Relaxed structures: F-43m ZnTe(110) on R-3m RbNdSe2(10-14)

3 cells of ZnTe(110) on 2 of RbNdSe2(10-14), with [1-10] along [1-210]; the film is strained by +2.7% and +0.9% in the plane and −1.3% along its normal. The learned potential PET-MAD placed the film on the substrate, for up to three pairs of terminations. DFT then relaxed up to 6 Å on each side of the interface, with the rest of the substrate held and the rest of the film rigid, and the same atoms of each slab alone.

The interface (12 Nd, 12 Rb, 24 Se, 27 Te and 27 Zn atoms), relaxed in r2SCAN+rVV10:
102
Lattice="4.3439 0 0 0 18.7567 0 0 0 50.4" pbc="T T F"
Se 0.003 1.818 6.966
Rb 2.178 8.514 7.007
Se 0.003 11.196 6.966
Rb 2.178 17.892 7.007
Nd 2.172 3.738 7.343
Se 0 5.84 7.349
Nd 2.172 13.117 7.343
Se 0 15.218 7.349
Se 2.171 3.883 10.258
Se 2.171 13.261 10.258
Rb 0.002 1.235 10.365
Nd 4.343 5.985 10.35
Rb 0.002 10.613 10.365
Nd 4.343 15.363 10.35
Se 2.169 8.018 10.546
Se 2.169 17.396 10.546
Se 0 6 13.408
Se 0 15.378 13.408
Rb 2.172 3.342 13.606
Nd 2.172 8.031 13.606
Rb 2.172 12.721 13.606
Nd 2.172 17.41 13.606
Se 0 0.685 13.804
Se 0 10.064 13.804
Se 2.172 8.011 16.586
Se 2.172 17.39 16.586
Nd 0 0.665 16.784
Rb 0 5.354 16.784
Nd 0 10.043 16.784
Rb 0 14.733 16.784
Se 2.172 2.697 16.982
Se 2.172 12.075 16.982
Se 4.343 10.061 19.733
Se 0 0.691 19.794
Nd 2.17 12.035 19.945
Nd 2.174 2.742 20.005
Rb 2.172 16.735 20.002
Rb 2.171 7.524 20.065
Se 0.001 4.788 20.205
Se 4.342 14.138 20.231
Se 2.167 11.854 22.817
Se 2.176 2.818 23.016
Nd 0.002 4.838 23.141
Rb 0.053 18.684 23.063
Nd 4.339 13.801 23.162
Se 2.169 6.968 23.408
Rb 4.339 9.592 24.028
Se 2.167 15.687 23.988
Zn 2.163 7.051 25.937
Zn 2.162 14.288 26.081
Te 4.333 12.708 26.202
Te 4.334 5.686 26.335
Te 4.305 18.677 26.4
Zn 2.133 1.165 26.95
Te 2.158 9.219 27.947
Zn 4.33 10.843 28.158
Te 2.151 15.593 28.4
Zn 4.322 17.058 28.481
Te 2.152 3.088 28.616
Zn 4.326 4.558 28.651
Zn 2.153 7.863 30.327
Te 4.325 12.34 30.409
Zn 2.153 13.915 30.465
Zn 2.154 1.386 30.608
Te 4.325 6.308 30.555
Te 4.326 18.672 30.562
Te 2.153 3.045 32.613
Zn 4.326 4.587 32.613
Te 2.153 9.297 32.613
Zn 4.326 10.839 32.613
Te 2.153 15.55 32.613
Zn 4.326 17.091 32.613
Zn 2.154 1.461 34.737
Te 4.325 6.171 34.737
Zn 2.154 7.713 34.737
Te 4.325 12.423 34.737
Zn 2.154 13.965 34.737
Te 4.325 18.676 34.737
Te 2.153 3.045 36.861
Zn 4.326 4.587 36.861
Te 2.153 9.297 36.861
Zn 4.326 10.839 36.861
Te 2.153 15.55 36.861
Zn 4.326 17.091 36.861
Zn 2.154 1.45 38.959
Te 4.325 6.157 38.993
Zn 2.154 7.702 38.959
Te 4.325 12.409 38.993
Zn 2.154 13.954 38.959
Te 4.325 18.661 38.993
Te 2.15 3.052 41.082
Te 2.15 9.305 41.082
Te 2.15 15.557 41.082
Zn 4.324 4.596 41.166
Zn 4.324 10.848 41.166
Zn 4.324 17.1 41.166
Zn 2.147 0.997 42.659
Zn 2.147 7.249 42.659
Zn 2.147 13.501 42.659
Te 4.321 6.033 43.373
Te 4.321 12.285 43.373
Te 4.321 18.537 43.373

The strained slab of F-43m ZnTe(110) alone (27 Te and 27 Zn atoms), relaxed in r2SCAN+rVV10:
54
Lattice="4.3439 0 0 0 18.7567 0 0 0 30.72" pbc="T T F"
Te 4.323 6.046 6.724
Te 4.321 12.299 6.728
Te 4.32 18.553 6.726
Zn 2.147 1.015 7.438
Zn 2.149 7.266 7.437
Zn 2.147 13.517 7.439
Zn 4.323 4.614 8.933
Zn 4.322 10.866 8.937
Zn 4.322 17.119 8.936
Te 2.15 3.074 9.017
Te 2.149 9.324 9.016
Te 2.149 15.578 9.017
Zn 2.152 1.47 11.14
Te 4.324 6.177 11.102
Zn 2.153 7.722 11.14
Te 4.324 12.433 11.104
Zn 2.153 13.976 11.14
Te 4.322 18.683 11.104
Te 2.152 3.068 13.236
Zn 4.325 4.61 13.236
Te 2.152 9.321 13.236
Zn 4.325 10.863 13.236
Te 2.152 15.573 13.236
Zn 4.325 17.115 13.236
Zn 2.153 1.484 15.36
Te 4.324 6.195 15.36
Zn 2.153 7.737 15.36
Te 4.324 12.447 15.36
Zn 2.153 13.989 15.36
Te 4.324 18.699 15.36
Te 2.152 3.068 17.484
Zn 4.325 4.61 17.484
Te 2.152 9.321 17.484
Zn 4.325 10.863 17.484
Te 2.152 15.573 17.484
Zn 4.325 17.115 17.484
Zn 2.153 1.473 19.583
Te 4.324 6.18 19.616
Zn 2.153 7.725 19.583
Te 4.324 12.432 19.616
Zn 2.153 13.977 19.583
Te 4.324 18.684 19.616
Te 2.148 3.076 21.706
Te 2.148 9.328 21.706
Te 2.148 15.58 21.706
Zn 4.322 4.619 21.79
Zn 4.322 10.871 21.79
Zn 4.322 17.124 21.79
Zn 2.146 1.02 23.282
Zn 2.146 7.272 23.282
Zn 2.146 13.524 23.282
Te 4.319 6.056 23.996
Te 4.319 12.309 23.996
Te 4.319 18.561 23.996
